Relaxed structures from a DFT study of a regular O atom near the interface of amorphous Al2O3 on amorphous In3GaZn2O8

They can include metastable forms and reference structures, such as a clean host or a free molecule. Learned potentials proposed many of the starting structures, and made any amorphous part.

A reaction's end (Al52Ga10HIn30O158Zn20, charge +1), relaxed in HSE06:
271
Lattice="11 0 0 0 11 0 0 0 26.1985" pbc="T T T"
O 7.529 9.495 0.25
O 0.301 10.057 0.205
In 8.206 3.535 0.449
O 5.495 7.19 0.582
In 2.562 3.755 0.71
Zn 3.587 0.344 0.771
Zn 6.938 0.257 0.815
O 9.229 5.171 1.036
Ga 5.721 5.322 1.076
In 3.436 7.474 1.098
O 1.291 7.718 1.129
In 9.371 9.089 1.084
O 5.989 3.185 1.155
O 3.857 5.228 1.435
In 0.087 6.013 1.43
Zn 0.037 2.396 1.631
O 9.165 2.241 1.714
O 3.258 9.674 1.742
O 3.287 2.025 1.927
Zn 1.32 9.713 1.955
O 1.029 3.96 2.279
O 5.856 0.133 2.425
O 9.468 7.487 2.4
O 0.856 0.779 2.579
O 8.855 10.492 2.587
Zn 8.469 5.73 2.748
In 5.345 2.122 2.794
O 6.527 5.691 2.756
O 3.897 7.27 3.146
Zn 4.124 5.186 3.443
Ga 10.319 0.068 3.526
Ga 2.339 1.519 3.488
Zn 8.873 2.697 3.555
O 0.569 6.488 3.606
O 0.252 9.428 3.643
In 4.253 9.433 3.58
O 7.155 1.955 3.959
O 9.44 4.484 4.028
Ga 10.208 7.727 4.115
O 4.735 3.515 4.19
O 6.132 8.929 4.19
In 7.255 10.694 4.162
O 3.533 0.339 4.29
In 0.648 4.424 4.323
Zn 2.309 7.095 4.307
O 10.036 1.47 4.624
In 6.44 6.91 4.601
O 2.661 5.261 4.844
O 1.769 2.568 4.889
O 8.548 7.136 4.995
O 2.941 8.691 5.236
Zn 1.183 9.478 5.399
In 6.314 2.883 5.627
O 8.829 10.163 5.594
O 6.866 4.994 5.683
O 10.843 8.084 5.896
Zn 4.338 0.493 6.049
O 6.359 0.482 6.003
In 8.964 4.969 6.067
In 3.119 3.871 6.221
O 0.107 4.846 6.294
O 5.167 6.931 6.268
In 9.15 1.036 6.496
Zn 1.163 1.583 6.534
O 4.52 2.379 6.607
O 8.114 2.939 6.76
In 8.89 8.4 6.84
O 1.165 10.649 6.881
Zn 0.376 6.564 7.074
In 3.888 8.242 7.123
Zn 5.861 5.462 7.312
O 10.595 2.024 7.5
O 9.346 6.409 7.644
O 4.328 10.272 7.606
O 2.126 2.816 7.755
O 1.786 7.75 7.87
O 7.184 8.735 7.971
In 6.45 10.746 8.01
O 4.171 4.697 8.072
Ga 0.932 9.456 8.229
O 8.367 0.548 8.418
In 4.01 2.514 8.693
O 10.184 9.128 8.792
O 5.963 1.699 8.931
In 7.784 2.768 8.857
O 6.822 4.81 8.921
In 0.363 2.995 9.108
O 4.382 8.003 9.214
Zn 8.632 5.585 9.252
O 9.434 3.834 9.732
Zn 2.254 7.504 9.822
O 1.833 9.628 9.839
In 3.967 10.077 9.845
In 6.55 8.118 9.855
O 3.288 1.037 9.966
In 4.791 5.207 10.033
In 9.266 0.091 10.212
O 6.077 10.143 10.205
Ga 10.132 8.05 10.34
O 10.884 1.301 10.354
O 1.774 3.76 10.401
O 8.486 7.186 10.416
O 0.505 6.912 10.645
Zn 1.538 0.429 10.65
O 4.592 3.256 10.703
Zn 5.949 1.665 10.923
O 7.969 1.691 10.909
O 3.187 6.313 11.049
O 5.988 6.491 11.134
O 9.825 9.505 11.53
Ga 2.961 2.807 11.555
In 1.392 5.331 11.848
In 9.22 2.986 11.893
O 3.735 9.505 12.002
Zn 7.837 6.425 12.165
O 2.117 1.327 12.298
In 4.471 7.457 12.291
O 10.818 4.033 12.482
O 5.351 1.185 12.672
O 7.972 4.571 12.688
O 6.233 8.503 12.739
Zn 5.55 10.299 12.707
O 2.888 4.134 12.827
O 10.05 1.427 13.317
Ga 9.937 8.95 13.305
O 8.708 7.565 13.539
Ga 0.87 1.44 13.598
O 0.644 8.391 13.745
In 2.489 9.454 13.655
O 0.924 5.677 14.034
O 3.417 7.537 14.018
Ga 5.908 1.962 14.202
O 5.628 3.817 14.245
Al 0.017 4.214 14.202
Al 7.402 4.173 14.288
Zn 3.804 4.422 14.39
O 7.707 2.405 14.464
In 7.156 8.552 14.589
O 1.37 10.952 14.565
O 1.019 2.876 14.732
O 6.359 10.478 14.663
O 9.425 9.931 14.817
Al 0.779 7.102 14.958
In 9.18 1.09 15.206
O 9.604 4.423 15.26
O 7.316 5.606 15.425
O 3.087 9.381 15.743
O 5.274 1.56 15.944
O 4.064 5.776 15.903
O 10.233 7.27 15.863
Al 3.645 7.633 15.853
Al 9.017 5.976 15.968
O 5.659 7.664 15.96
O 1.94 6.891 16.241
Al 6.17 0.06 16.29
O 3.059 3.536 16.27
Al 9.783 8.972 16.3
Al 1.844 10.529 16.264
Al 5.765 5.861 16.412
Al 1.293 2.63 16.492
O 8.097 8.463 16.621
O 10.469 2.038 16.67
Al 2.413 5.202 16.701
O 7.861 0.378 16.766
O 2.143 1.143 16.862
Al 4.578 2.874 16.943
O 0.302 9.735 16.934
O 0.727 4.316 17.028
Al 9.855 3.638 17.215
O 5.757 4.191 17.214
O 5.509 9.857 17.395
Al 6.549 8.296 17.47
O 8.965 5.226 17.581
O 8.103 2.909 17.66
O 3.873 7.755 17.878
Al 7.344 4.485 17.965
O 6.656 6.386 18.012
O 2.59 10.277 18.238
Al 7.948 1.275 18.271
Al 4.082 9.417 18.327
O 4.233 2.086 18.458
O 2.576 5.312 18.456
Al 2.593 1.16 18.689
Al 0.829 9.636 18.672
O 1.467 2.57 18.784
Al 2.702 6.977 18.947
Al 1.12 4.372 19.042
O 6.492 0.712 19.137
O 10.255 3.515 19.088
O 1.327 8.026 19.177
O 6.804 8.607 19.225
O 9.317 0.934 19.334
O 10.121 9.1 19.259
O 0.08 5.789 19.436
Al 10.899 1.871 19.474
O 0.738 0.208 19.558
Al 7.18 6.939 19.697
O 7.638 4.474 19.779
Al 9.507 5.022 19.863
Al 10.64 7.459 19.889
Al 5.084 1.619 19.964
O 8.872 6.743 19.986
H 7.388 3.601 20.136
O 4.519 9.415 20.128
Al 9.467 10.4 20.231
Al 6.355 10.08 20.256
O 3.354 0.94 20.382
O 3.434 6.788 20.552
O 5.938 6.361 20.848
O 1.799 4.331 20.897
O 5.933 2.955 20.989
O 7.946 10.259 21.032
O 0.408 1.935 21.24
Al 4.795 7.803 21.3
Al 0.899 0.223 21.448
O 5.562 0.455 21.351
O 2.045 9.876 21.54
Al 3.758 10.537 21.451
Al 5.891 4.715 21.575
O 9.805 4.658 21.587
Al 2.844 5.545 21.645
O 0.078 7.479 21.608
O 10.363 10.435 21.727
O 6.155 8.805 21.921
Al 1.3 3.13 22.087
O 4.224 4.6 22.29
Al 6.491 1.704 22.363
Al 1.635 8.211 22.384
Al 0.035 5.805 22.491
O 3.575 8.301 22.569
Al 7.51 9.635 22.626
O 8.135 2.364 22.713
O 1.8 6.359 22.788
O 7.114 4.904 22.888
O 2.671 2.428 23.036
Al 8.802 4.212 22.996
O 0.574 4.095 23.333
O 3.947 10.956 23.256
O 0.95 0.43 23.418
Al 10.394 10.048 23.427
O 6.932 0.118 23.515
O 8.915 8.954 23.461
Al 4.032 3.394 23.589
O 5.52 2.447 23.688
O 9.686 5.928 23.69
Al 2.585 0.842 23.861
O 0.68 8.838 23.85
O 4.971 6.475 24.011
Al 4.083 7.926 24.203
Al 8.589 1.644 24.289
Al 6.502 5.815 24.305
Al 5.356 10.821 24.338
Al 9.175 7.43 24.396
O 9.789 0.368 24.567
O 9.326 3.412 24.616
O 5.319 9.122 24.805
O 7.496 7.169 24.865
Al 0.071 3.828 24.984
O 2.755 8.041 25.331
Al 0.493 0.589 25.372
O 3.957 3.384 25.35
O 2.312 0.57 25.535
O 7.43 1.83 25.628
Al 5.649 2.588 25.609
O 6.546 4.663 25.629
Al 0.956 8.41 25.613
O 5.156 0.775 25.819
O 10.203 7.779 25.769
Al 6.481 8.261 25.834
O 0.428 2.307 25.861
O 1.003 4.928 25.988
